Relaxed structures from a DFT study of the asymmetric 48.2° grain boundary (5 -7 1)/(-1 -1 1) (Σ15) in CsCl-type IrAl

They can include metastable forms and reference structures, such as a clean host or a free molecule. Learned potentials proposed many of the starting structures, and made any amorphous part.

A form of the boundary (96 Al and 96 Ir atoms), relaxed in r2SCAN:
192
Lattice="7.3328 0 -0.0009 3.6664 10.584 0.0103 -1.0687 4.8077 34.0269" pbc="T T T"
Al 3.666 0 0
Ir 9.78 9.738 0.166
Al 4.893 8.891 0.347
Ir 7.343 8.039 0.522
Al 2.451 7.197 0.695
Ir 4.898 6.344 0.859
Al 7.337 5.496 1.046
Ir 2.446 4.654 1.196
Al 4.889 3.804 1.397
Ir 7.335 2.956 1.547
Al 2.446 2.112 1.744
Ir 4.883 1.273 1.879
Al -0.002 0.418 2.099
Ir 6.125 10.155 2.235
Al 8.579 9.317 2.429
Ir 3.682 8.455 2.573
Al 6.145 7.615 2.764
Ir 8.575 6.757 2.931
Al 3.684 5.901 3.108
Ir 6.137 5.059 3.281
Al 1.241 4.208 3.456
Ir 3.67 3.375 3.616
Al 6.121 2.519 3.816
Ir 1.243 1.68 3.978
Al 3.663 0.817 4.181
Ir 9.769 10.596 4.285
Al 4.928 9.747 4.474
Ir 7.37 8.874 4.649
Al 2.434 8.022 4.85
Ir 4.922 7.17 4.93
Al 7.386 6.341 5.24
Ir 2.471 5.45 5.336
Al 4.926 4.603 5.593
Ir 7.394 3.752 5.676
Ir 4.908 2.036 6.007
Al 2.499 2.93 6.006
Al 0.069 1.184 6.379
Ir 6.214 10.945 6.428
Ir 3.694 9.3 6.553
Al 6.175 8.42 6.838
Al 8.668 10.148 6.903
Al 3.754 6.718 7.1
Ir 8.639 7.623 7.116
Ir 6.158 5.92 7.36
Al 1.311 5.135 7.686
Al 6.161 3.077 7.783
Ir 3.791 4.14 7.883
Ir 1.344 2.439 8.214
Al 3.754 1.563 8.401
Al 4.324 8.773 8.721
Ir 10.357 11.095 9.085
Ir 6.781 8.759 9.223
Ir 3.034 6.556 9.389
Ir 6.993 4.464 9.516
Al 5.605 6.573 9.91
Al 9.205 8.796 9.851
Al 5.5 10.981 9.93
Al 2.081 4.28 10.041
Al 5.557 2.502 10.243
Ir 7.969 10.92 10.839
Ir 4.366 4.569 11.034
Ir 8.011 6.694 11.049
Ir 0.671 2.383 11.051
Ir 4.353 8.755 11.073
Al 3.093 10.867 11.709
Al 3.131 2.397 11.772
Al 6.81 8.77 11.781
Al 6.807 4.576 11.927
Al 3.107 6.663 11.871
Ir 1.91 4.524 12.73
Ir 5.566 6.677 12.749
Ir 9.248 8.808 12.7
Ir 5.579 10.868 12.68
Ir 5.557 2.412 12.752
Al 0.693 2.402 13.549
Al 4.35 4.547 13.55
Al 8.019 6.667 13.532
Al 8.004 10.883 13.482
Al 4.348 8.785 13.588
Ir 3.128 2.414 14.432
Ir 6.806 8.781 14.43
Ir 3.124 10.898 14.42
Ir 6.797 4.531 14.463
Ir 3.119 6.656 14.453
Al 5.568 2.419 15.296
Al 1.911 4.533 15.285
Al 5.576 6.657 15.278
Al 1.905 8.779 15.266
Al 5.573 10.889 15.255
Ir 8.017 10.89 16.144
Ir 0.686 2.42 16.152
Ir 4.353 4.538 16.162
Ir 8.016 6.655 16.155
Ir 4.352 8.772 16.155
Al 3.13 2.421 17.011
Al 6.8 4.539 17.033
Al 3.126 6.653 17.022
Al 6.801 8.774 16.999
Al 3.127 10.888 16.989
Ir 1.909 4.536 17.878
Ir 5.575 6.654 17.867
Ir 1.91 8.771 17.867
Ir 5.574 10.888 17.86
Ir 9.24 13.006 17.87
Al 4.35 8.769 18.743
Al 8.015 10.893 18.737
Al 4.358 13.008 18.725
Al 4.353 4.537 18.767
Al 8.022 6.647 18.756
Ir 6.802 4.529 19.601
Ir 3.121 6.645 19.592
Ir 6.807 8.771 19.569
Ir 3.13 10.895 19.559
Ir 6.799 13.013 19.59
Al 5.578 6.642 20.434
Al 1.922 4.543 20.54
Al 1.907 8.759 20.49
Al 5.577 10.879 20.472
Al 9.233 13.025 20.473
Ir 4.348 4.558 21.342
Ir 0.678 6.618 21.322
Ir 4.36 8.749 21.273
Ir 8.016 10.902 21.291
Ir 4.37 13.014 21.27
Al 3.12 10.85 22.095
Al 3.117 6.656 22.241
Al 6.82 8.763 22.15
Al 6.795 13.029 22.25
Al 6.834 4.559 22.313
Ir 5.573 6.671 22.949
Ir 1.916 8.732 22.973
Ir 5.561 10.857 22.988
Ir 9.256 13.043 22.971
Ir 1.957 4.507 23.183
Al 4.37 12.925 23.779
Al 7.845 11.146 23.981
Al 4.426 4.445 24.092
Al 4.322 8.854 24.112
Al 0.722 6.631 24.17
Ir 2.934 10.962 24.506
Ir 6.893 8.871 24.633
Ir 3.146 6.667 24.798
Ir -0.43 4.331 24.937
Al 5.602 6.653 25.301
Al 6.172 13.863 25.621
Ir 8.582 12.987 25.808
Ir 6.136 11.287 26.139
Al 3.765 12.349 26.239
Al 8.615 10.291 26.335
Ir 3.768 9.506 26.661
Ir 1.287 7.804 26.906
Al 6.172 8.708 26.922
Al 1.259 5.278 27.119
Al 3.751 7.006 27.184
Ir 6.232 6.126 27.469
Ir 3.712 4.481 27.593
Al 9.857 14.242 27.643
Al 7.427 12.496 28.016
Ir 5.019 13.39 28.015
Ir 2.533 11.674 28.346
Al 5.001 10.823 28.429
Ir 7.456 9.976 28.686
Al 2.54 9.086 28.782
Ir 5.005 8.256 29.092
Al 7.493 7.405 29.172
Ir 2.557 6.553 29.373
Al 4.998 5.679 29.548
Ir 0.158 4.831 29.737
Al 6.264 14.609 29.841
Ir 8.684 13.747 30.044
Al 3.805 12.907 30.206
Ir 6.257 12.051 30.406
Al 8.686 11.218 30.566
Ir 3.79 10.367 30.741
Al 6.242 9.525 30.913
Ir 1.351 8.669 31.09
Al 3.781 7.812 31.258
Ir 6.245 6.971 31.449
Al 1.347 6.109 31.593
Ir 3.802 5.271 31.787
Al 9.928 15.009 31.923
Ir 5.043 14.153 32.143
Al 7.481 13.314 32.278
Ir 2.592 12.47 32.475
Al 5.038 11.622 32.625
Ir 7.481 10.772 32.826
Al 2.59 9.93 32.976
Ir 5.028 9.082 33.163
Al 7.475 8.229 33.327
Ir 2.584 7.387 33.5
Al 5.033 6.535 33.675
Ir 0.146 5.689 33.856
